Relaxed point defects in SrSnO3 (Pnma)

Each is one defect in a periodic cell, named by the atoms that it adds and removes. Nearby atoms may have rearranged, and its site needn't be the most stable one. Unless it was free, the lattice is the bulk crystal's, which may come from another functional.

F in place of one O atom (FO119Sn40Sr40, charge +1), relaxed in r2SCAN:
200
Lattice="-5.7302 8.0855 -11.4435 -5.7302 -8.0855 -11.4435 -11.4605 8.0855 5.7217" pbc="T T T"
Sn -11.457 -0.001 -22.877
Sr -11.378 2.021 -20.058
O -14.385 2.021 -19.639
O -10.196 -0.254 -18.802
O -15.939 4.336 -18.773
O -11.5 2.021 -17.556
Sr -8.739 -2.038 -17.168
Sn -11.455 0.001 -17.161
Sn -17.192 4.038 -17.163
Sn -11.455 4.041 -17.161
Sr -20.212 6.029 -17.246
Sr -14.175 2.021 -17.128
O -17.13 6.067 -16.769
O -9.839 0.278 -15.919
O -15.572 3.762 -15.916
O -9.839 3.764 -15.919
O -21.302 8.422 -15.874
O -12.704 0.293 -15.552
O -12.704 3.749 -15.552
O -8.513 -2.023 -14.679
O -19.955 6.006 -14.746
O -14.251 6.062 -14.69
O -8.513 6.065 -14.679
Sn -8.594 -4.044 -14.295
Sr -11.611 -2.021 -14.271
Sn -14.316 0.002 -14.302
Sn -8.593 -0.005 -14.294
Sr -11.309 2.021 -14.321
Sn -14.316 4.04 -14.302
Sn -8.594 4.047 -14.294
Sr -17.308 6.033 -14.272
Sr -11.611 6.063 -14.271
Sn -20.059 7.953 -14.332
Sn -14.32 8.082 -14.304
O -14.394 2.021 -13.917
O -8.669 2.021 -13.931
O -10.21 -3.755 -13.057
O -10.211 -0.285 -13.056
O -15.932 4.323 -13.052
O -10.21 4.328 -13.056
O -15.951 7.804 -13.067
O -10.21 7.797 -13.057
O -7.339 -3.757 -12.682
O -13.073 -0.288 -12.686
O -7.341 -0.295 -12.685
O -18.805 4.335 -12.694
O -13.073 4.33 -12.686
O -7.341 4.337 -12.685
O -18.84 7.826 -12.703
O -13.078 7.797 -12.688
O -17.307 10.107 -11.852
O -17.272 2.021 -11.826
O -11.538 2.021 -11.821
Sr -8.752 -2.023 -11.47
Sr -14.477 6.064 -11.473
Sr -8.752 6.065 -11.47
Sn -17.196 8.089 -11.452
Sn -5.727 -4.042 -11.433
Sn -11.46 -0.001 -11.438
Sn -5.729 0.002 -11.438
Sr -14.174 2.021 -11.405
Sr -8.447 2.021 -11.409
Sn -17.193 4.041 -11.443
Sn -11.46 4.043 -11.438
Sn -5.73 4.04 -11.438
Sn -11.46 8.084 -11.444
Sr -14.157 10.106 -11.412
Sr -19.901 10.106 -11.34
O -11.384 -2.022 -11.055
O -17.13 6.07 -11.072
O -11.384 6.064 -11.055
O -5.631 -2.026 -11.041
O -5.632 6.068 -11.041
O -9.846 -4.33 -10.195
O -15.581 0.279 -10.193
O -9.846 0.287 -10.194
O -15.582 3.763 -10.192
O -9.846 3.755 -10.194
O -15.582 8.381 -10.209
O -9.845 8.372 -10.195
O -15.582 11.832 -10.209
O -6.983 -4.322 -9.827
O -12.71 0.283 -9.821
O -6.983 0.28 -9.824
O -18.441 3.76 -9.825
O -12.71 3.759 -9.821
O -6.984 3.762 -9.824
O -18.448 8.376 -9.838
O -12.711 8.373 -9.832
O -6.983 8.364 -9.826
O -18.449 11.837 -9.839
O -8.524 -2.021 -8.959
O -14.255 6.066 -8.96
O -8.524 6.063 -8.959
Sn -8.602 -4.041 -8.579
Sr -11.613 -2.021 -8.551
Sn -14.327 -0.001 -8.583
Sn -8.604 0.002 -8.578
Sr -17.041 2.021 -8.609
Sr -11.307 2.021 -8.613
Sr -5.593 2.021 -8.616
Sn -14.327 4.043 -8.583
Sn -8.604 4.04 -8.578
Sr -17.339 6.06 -8.553
Sr -11.613 6.064 -8.551
Sn -14.328 8.092 -8.594
Sn -8.602 8.083 -8.579
Sr -17.039 10.107 -8.61
Sr -11.307 10.107 -8.617
Sn -14.328 12.122 -8.594
Sr -5.912 -2.008 -8.539
Sr -5.912 6.05 -8.539
O -14.406 2.021 -8.208
O -8.674 2.021 -8.191
O -14.408 10.107 -8.205
O -4.465 -3.788 -7.357
O -15.932 -0.284 -7.317
O -10.219 -0.284 -7.327
O -4.475 -0.301 -7.34
O -15.931 4.327 -7.316
O -10.219 4.326 -7.327
O -4.475 4.343 -7.34
O -15.943 7.802 -7.34
O -10.209 7.792 -7.33
O -15.943 12.411 -7.34
O -7.334 -3.763 -6.97
O -13.086 -0.282 -6.953
O -7.348 -0.287 -6.964
O -13.086 4.325 -6.954
O -7.348 4.329 -6.965
O -13.072 7.81 -6.977
O -7.335 7.806 -6.969
O -13.072 12.404 -6.977
O -17.255 2.021 -6.089
O -11.553 2.021 -6.092
O -5.803 2.021 -6.109
O -17.277 10.107 -6.109
O -11.525 10.106 -6.114
Sr -8.752 -2.021 -5.754
Sr -14.481 6.099 -5.803
Sr -8.752 6.064 -5.754
Sr -3.009 -2.006 -5.725
Sn -11.472 0 -5.712
Sn -5.726 0 -5.725
Sr -14.182 2.021 -5.727
Sr -8.44 2.021 -5.687
Sn -11.472 4.042 -5.712
Sn -5.726 4.042 -5.725
Sn -11.461 8.089 -5.719
Sr -14.166 10.107 -5.707
O -5.64 -2.027 -5.348
O -11.4 6.061 -5.326
O -5.64 6.069 -5.348
O -9.858 0.288 -4.468
O -4.112 0.28 -4.473
O -9.859 3.754 -4.467
O -4.113 3.762 -4.473
O -15.573 8.392 -4.479
O -9.842 8.366 -4.473
O -15.573 11.821 -4.479
O -15.574 3.704 -4.428
O -12.74 0.329 -4.078
O -6.979 0.282 -4.111
O -12.742 3.711 -4.08
O -6.979 3.761 -4.111
O -12.704 8.398 -4.104
O -12.704 11.815 -4.104
O -14.225 6.122 -3.304
O -8.521 6.066 -3.246
Sn -2.863 0 -2.852
Sr -11.253 2.022 -2.901
Sr -5.577 2.021 -2.895
Sn -8.59 4.046 -2.861
Sn -14.329 4.175 -2.888
Sn -14.324 8.113 -2.862
Sr -11.288 10.107 -2.888
Sn -14.324 12.1 -2.862
Sr -11.577 6.095 -2.828
O -8.665 2.021 -2.479
O -2.938 2.021 -2.475
F -14.402 2.021 -2.447
O -14.412 10.106 -2.447
O -10.22 4.324 -1.623
O -10.202 7.805 -1.609
O -13.108 4.302 -1.262
O -13.075 7.792 -1.251
O -1.609 -0.286 -1.239
O -7.347 4.331 -1.245
O -5.803 2.021 -0.386
Sr -2.72 2.021 0.031
Sn -11.465 4.038 -0.008
Sn -5.73 4.044 0
Sr -8.746 6.064 -0.029
Sn -11.463 8.086 0
Sr -14.171 10.106 0.053
O -11.4 6.057 0.372
O -6.981 3.754 1.612
O -12.71 8.367 1.619
O -8.525 6.062 2.483
Sr -11.609 6.068 2.891

One interstitial Cl atom (ClO48Sn16Sr16, charge -1), loosely relaxed in r2SCAN:
81
Lattice="-5.7302 8.0855 5.7217 -5.7302 8.0855 -5.7217 -5.7302 -8.0855 5.7217" pbc="T T T"
O -7.11 8.417 -4.265
Sn -8.588 4.032 -2.828
Sr -5.699 6.11 -2.842
O -8.639 10.127 -2.504
O -6.771 4.205 -1.849
O -4.268 4.351 -1.397
O -7.169 7.97 -1.44
O -5.881 1.997 -0.327
Sr -8.557 1.474 -0.018
Sr -2.775 2.125 0.033
Sn -5.817 4.045 -0.005
Sn -11.366 4.052 0
Cl -8.608 4.075 -0.028
Sr -8.608 6.663 0.046
Sr -8.487 10.241 0.012
O -11.284 6.1 0.33
O -5.854 6.095 0.335
O -11.471 14.139 0.381
O -4.159 0.333 1.272
O -4.203 3.799 1.303
O -9.888 8.485 1.277
O -10.001 0.131 1.432
O -9.964 11.881 1.362
O -7.125 8.428 1.456
O -7.028 0.228 1.599
O -12.736 8.38 1.588
O -10.401 3.869 1.841
O -6.772 3.855 1.856
O -8.536 -2.027 2.502
O -2.789 -2.009 2.538
O -8.567 6.122 2.458
Sn -2.865 0.016 2.81
Sr -11.485 1.979 2.848
Sr -5.571 2.006 2.798
Sn -8.604 4.062 2.836
Sn -8.582 -4.038 2.9
Sr -5.879 -1.983 2.939
Sn -8.587 -0.007 2.919
Sr -11.479 5.968 2.869
Sr -5.845 6.014 2.889
Sn -14.299 8.054 2.854
Sn -8.615 8.131 2.886
Sr -11.433 10.208 2.853
O -8.676 2.017 3.199
O -14.347 10.059 3.278
O -8.647 10.123 3.272
O -4.722 -3.874 3.831
O -4.417 -0.202 4.14
O -10.178 7.794 4.147
O -4.359 4.334 4.229
O -10.076 -0.329 4.265
O -7.264 -3.764 4.441
O -12.951 4.305 4.376
O -9.993 4.448 4.352
O -7.282 4.413 4.393
O -7.24 7.813 4.352
O -7.296 -0.318 4.465
O -13.032 7.71 4.468
O -11.442 2.044 5.345
O -5.796 2.03 5.278
O -5.618 -6.083 5.391
Sr -8.68 -2.103 5.71
Sn -11.425 0.037 5.729
Sn -5.745 0.039 5.731
Sr -8.537 2.04 5.725
Sn -5.778 4.035 5.707
Sn -11.404 4.063 5.748
Sr -14.43 5.952 5.715
Sr -8.637 6.05 5.724
Sn -11.437 8.057 5.725
Sn -5.754 8.063 5.718
O -11.384 6.067 6.183
O -9.889 3.672 7.04
O -7.18 -4.324 7.132
O -9.934 0.27 7.091
O -7.197 3.659 7.092
O -12.825 3.753 7.225
O -8.528 -2.023 8.195
Sn -8.596 -4.032 8.556
Sr -11.34 2.067 8.555
O -10.066 -0.331 9.986

One interstitial Cl atom (ClO48Sn16Sr16, charge +1), loosely relaxed in r2SCAN:
81
Lattice="-5.7302 8.0855 5.7217 -5.7302 8.0855 -5.7217 -5.7302 -8.0855 5.7217" pbc="T T T"
O -7.031 8.294 -4.166
Sn -2.912 4.036 -2.833
Sr -5.858 6.05 -2.837
O -8.579 10.083 -2.515
O -4.497 4.356 -1.522
O -7.358 4.337 -1.26
O -7.355 7.76 -1.263
O -5.772 1.958 -0.457
Sr -9.076 6.05 -0.452
Sn -0.011 0.005 0.004
Sr -8.498 1.915 0.003
Sn -5.782 3.929 0.014
Sr -8.5 10.19 0.001
Sr -2.776 2.045 0.055
O -11.459 6.052 0.316
O -11.325 14.137 0.288
O -5.62 6.051 0.441
O -9.884 3.707 1.224
O -9.888 8.401 1.231
O -9.938 0.291 1.34
O -4.135 0.301 1.254
O -4.203 3.74 1.342
O -9.937 11.811 1.34
Cl -7.269 6.052 1.413
O -7.072 3.364 1.536
O -7.074 8.743 1.529
O -7.043 0.187 1.57
O -12.744 3.775 1.582
O -12.748 8.333 1.579
O -12.759 11.89 1.56
O -8.815 6.054 2.45
O -8.61 -2.034 2.519
O -2.867 -2.035 2.529
Sr -5.974 -2.033 2.848
Sn -2.87 -0.002 2.835
Sr -5.583 1.932 2.843
Sr -11.362 2.004 2.793
Sn -8.589 3.924 2.829
Sn -8.586 8.182 2.828
Sr -11.36 10.099 2.797
Sn -8.643 -0.018 2.889
Sn -14.289 4.012 2.867
Sr -11.545 6.054 2.867
Sn -14.292 8.092 2.866
Sr -5.4 6.05 3.245
O -14.316 10.106 3.21
O -8.758 1.966 3.319
O -8.749 10.138 3.321
O -4.554 -3.834 4.045
O -4.55 -0.232 4.049
O -10.132 4.345 4.124
O -10.127 7.763 4.128
O -10.226 -0.342 4.201
O -4.311 4.167 4.272
O -7.238 4.381 4.325
O -7.231 7.722 4.317
O -12.994 4.369 4.412
O -12.991 7.739 4.407
O -7.374 -3.768 4.468
O -7.373 -0.298 4.466
O -5.891 -6.083 5.345
O -5.891 2.016 5.341
O -11.506 2.061 5.259
Sr -8.7 6.054 5.645
Sn -5.772 -4.077 5.708
Sr -8.741 -2.033 5.705
Sn -5.771 0.011 5.709
Sn -11.512 0.09 5.735
Sn -11.438 4.047 5.703
Sn -5.742 4.013 5.728
Sn -11.437 8.057 5.702
Sr -8.504 1.974 5.775
Sr -14.348 6.055 5.757
O -11.35 6.053 6.105
O -9.864 3.718 6.971
O -9.936 0.281 7.063
O -12.77 3.831 7.295
O -8.636 -2.033 8.248
Sr -11.317 2.084 8.567
Sn -8.603 4.019 8.555
O -10.039 -0.154 9.995

One interstitial Cl atom (ClO48Sn16Sr16, charge +3), loosely relaxed in r2SCAN:
81
Lattice="-5.7302 8.0855 5.7217 -5.7302 8.0855 -5.7217 -5.7302 -8.0855 5.7217" pbc="T T T"
O -7.081 8.402 -4.219
Sr -5.771 6.164 -2.909
Sn -8.605 12.128 -2.839
O -8.666 10.118 -2.481
O -4.455 4.359 -1.641
O -7.176 7.946 -1.417
O -9.935 4.362 -1.343
O -7.281 4.453 -1.29
O -5.868 2.041 -0.412
Sn -0.036 0.007 -0.001
Sr -8.557 1.424 -0.032
Sr -2.721 2 0.037
Cl -8.582 4.047 0.019
Sn -5.61 4.034 -0.039
Sr -8.64 6.673 0.025
Sr -8.425 10.189 0.022
O -11.443 14.154 0.312
O -5.689 6.039 0.411
O -11.322 6.058 0.413
O -9.826 11.889 1.226
O -4.157 0.323 1.26
O -9.896 3.647 1.308
O -7.261 3.742 1.341
O -4.168 3.701 1.3
O -9.876 8.446 1.271
O -10.008 0.156 1.426
O -7.082 8.314 1.503
O -7.007 0.246 1.6
O -12.724 3.739 1.641
O -12.728 8.363 1.598
O -12.664 11.867 1.609
O -8.51 -2.02 2.488
O -2.808 -2.012 2.481
O -8.565 6.045 2.476
Sn -2.876 0.025 2.821
Sr -5.588 1.984 2.85
Sn -14.298 8.069 2.847
Sr -11.3 10.103 2.799
Sr -5.861 -1.974 2.883
Sn -8.578 -0.009 2.905
Sr -11.416 1.933 2.914
Sr -11.616 6.081 2.924
Sr -5.833 6.135 2.938
Sn -8.618 8.11 2.879
Sn -8.641 4.054 2.987
O -14.356 10.138 3.243
O -8.643 2.031 3.258
O -8.643 10.129 3.253
O -4.452 -0.22 4.126
O -10.249 4.333 4.132
O -4.495 4.324 4.092
O -10.188 7.818 4.13
O -10.102 -0.305 4.225
O -7.288 -3.702 4.43
O -7.296 4.356 4.423
O -7.286 7.83 4.386
O -7.296 -0.312 4.464
O -13.085 4.291 4.499
O -13.041 7.738 4.453
O -5.749 -6.031 5.318
O -5.857 2.03 5.338
O -11.458 2.03 5.419
Sr -8.724 -1.989 5.687
Sn -11.416 0.002 5.729
Sn -5.744 0.016 5.731
Sn -5.717 4.038 5.707
Sn -11.468 4.062 5.747
Sr -14.481 5.991 5.708
Sr -8.703 6.121 5.688
Sn -11.445 8.084 5.719
Sn -5.834 -4.025 5.761
Sr -8.491 1.979 5.773
O -11.343 6.072 6.117
O -9.881 3.76 7.025
O -9.9 0.266 7.066
O -12.69 3.766 7.355
O -8.541 -2.035 8.194
Sr -11.351 1.961 8.511
Sn -8.547 4.049 8.478
Sn -14.306 4.052 8.564
O -10.1 -0.222 9.947

One interstitial Cl atom (ClO48Sn16Sr16, atomic moments summing to 0.9 μB), loosely relaxed in r2SCAN:
81
Lattice="-5.7302 8.0855 5.7217 -5.7302 8.0855 -5.7217 -5.7302 -8.0855 5.7217" pbc="T T T"
O -7.085 8.41 -4.236
Sn -2.87 4.043 -2.836
Sr -5.749 6.118 -2.849
O -8.632 10.125 -2.504
O -6.961 4.299 -1.654
O -4.399 4.331 -1.505
O -7.176 7.942 -1.431
O -5.923 2.018 -0.312
Sr -8.574 1.429 -0.042
Sr -2.697 2.088 0.047
Cl -8.588 4.052 0.002
Sr -8.469 10.225 0.014
Sn -5.758 4.041 0.061
Sr -8.612 6.664 0.05
O -11.26 6.081 0.319
O -5.783 6.092 0.374
O -11.427 14.141 0.369
O -4.103 3.782 1.246
O -4.149 0.334 1.252
O -9.881 8.469 1.273
O -9.914 11.864 1.314
O -10.009 0.154 1.44
O -12.782 3.768 1.513
O -7.116 8.397 1.477
O -12.818 11.78 1.496
O -7.025 0.216 1.604
O -12.715 8.377 1.594
O -10.217 3.799 1.656
O -6.723 3.886 1.906
O -8.551 -2.028 2.512
O -2.809 -2.009 2.498
O -8.566 6.104 2.48
Sn -2.867 0.016 2.81
Sr -5.554 1.982 2.812
Sr -11.502 5.986 2.846
Sn -14.291 8.054 2.841
Sr -5.9 -1.969 2.916
Sn -8.587 -0.004 2.918
Sr -11.433 1.983 2.854
Sn -8.549 4.058 2.888
Sr -5.848 6.053 2.925
Sn -8.624 8.129 2.888
Sr -11.414 10.198 2.883
O -8.645 2.021 3.231
O -14.35 10.08 3.249
O -8.656 10.121 3.282
O -4.728 -3.871 3.825
O -4.428 -0.203 4.127
O -10.199 7.806 4.135
O -10.098 -0.313 4.244
O -4.395 4.333 4.185
O -10.096 4.402 4.23
O -13 4.32 4.415
O -7.266 7.811 4.377
O -7.349 -3.769 4.482
O -7.305 -0.322 4.477
O -7.333 4.391 4.491
O -13.033 7.714 4.455
O -5.818 2.028 5.287
O -5.67 -6.078 5.354
O -11.486 2.043 5.359
Sn -5.694 -4.028 5.668
Sr -8.755 -2.076 5.682
Sn -11.427 0.036 5.73
Sn -5.738 0.03 5.729
Sn -5.756 4.033 5.72
Sn -11.428 4.065 5.73
Sr -14.444 5.961 5.715
Sr -8.708 6.069 5.693
Sn -11.449 8.068 5.722
Sn -5.756 8.064 5.72
Sr -8.478 2.029 5.757
O -11.366 6.07 6.163
O -9.851 3.708 6.959
O -9.918 0.287 7.074
O -12.788 3.765 7.265
O -8.528 -2.023 8.168
Sr -11.335 2.046 8.525
Sn -8.582 -4.031 8.564
Sn -8.634 4.039 8.561
O -10.069 -0.3 9.974

One interstitial Cl atom (ClO48Sn16Sr16, charge +2, atomic moments summing to 0.9 μB), loosely relaxed in r2SCAN:
81
Lattice="-5.7302 8.0855 5.7217 -5.7302 8.0855 -5.7217 -5.7302 -8.0855 5.7217" pbc="T T T"
O -7.074 8.405 -4.216
Sr -5.797 6.141 -2.876
O -8.647 10.126 -2.498
O -4.507 4.32 -1.626
O -7.18 7.947 -1.416
O -7.304 4.464 -1.302
O -5.934 2.05 -0.362
Sn -5.723 0.001 0
Sr -8.575 1.427 -0.041
Sr -2.689 2.027 0.041
Cl -8.591 4.042 0.004
Sn -5.654 4.04 0.025
Sr -8.607 6.678 0.046
Sn -11.461 8.096 0.006
Sr -8.431 10.199 0.015
Sn -11.457 12.12 0.004
O -11.422 14.145 0.337
O -11.247 6.048 0.367
O -5.703 6.068 0.394
O -4.074 3.751 1.238
O -9.836 11.872 1.243
O -4.156 0.336 1.255
O -9.88 3.635 1.311
O -9.871 8.45 1.274
O -10.002 0.152 1.422
O -7.082 8.34 1.506
O -7.017 0.231 1.604
O -12.676 3.779 1.632
O -12.71 8.339 1.601
O -12.671 11.858 1.64
O -6.877 3.841 1.745
O -8.536 -2.028 2.505
O -2.799 -2.006 2.474
O -8.567 6.06 2.496
Sn -2.868 0.026 2.818
Sr -5.562 1.982 2.85
Sn -14.299 8.067 2.843
Sr -11.324 10.11 2.836
Sn -8.596 -4.038 2.861
Sr -5.891 -1.969 2.879
Sn -8.586 -0.013 2.911
Sr -11.388 1.959 2.883
Sn -14.317 4.05 2.867
Sr -11.59 6.073 2.891
Sr -5.854 6.094 2.926
Sn -8.615 8.116 2.885
Sn -8.585 4.048 2.967
O -14.346 10.123 3.231
O -8.654 2.019 3.256
O -8.643 10.125 3.263
O -4.579 -3.83 3.981
O -4.438 -0.216 4.124
O -10.243 4.328 4.089
O -4.483 4.314 4.106
O -10.203 7.843 4.127
O -10.109 -0.308 4.223
O -7.29 7.809 4.394
O -7.382 -3.74 4.492
O -7.298 -0.323 4.473
O -13.078 4.311 4.486
O -7.359 4.34 4.53
O -13.044 7.735 4.455
O -5.75 -6.056 5.334
O -5.843 2.024 5.339
O -11.49 2.039 5.392
Sn -5.798 -4.028 5.702
Sr -8.764 -2.013 5.689
Sn -11.417 0.025 5.728
Sn -11.457 4.064 5.724
Sr -14.482 5.983 5.714
Sr -8.731 6.107 5.683
Sn -5.766 8.074 5.722
Sr -8.452 1.99 5.768
O -11.342 6.074 6.113
O -9.822 3.761 6.917
O -9.893 0.289 7.056
O -12.7 3.784 7.345
O -8.541 -2.028 8.188
Sr -11.33 2.005 8.525
Sn -8.6 4.05 8.484
O -10.1 -0.241 9.946
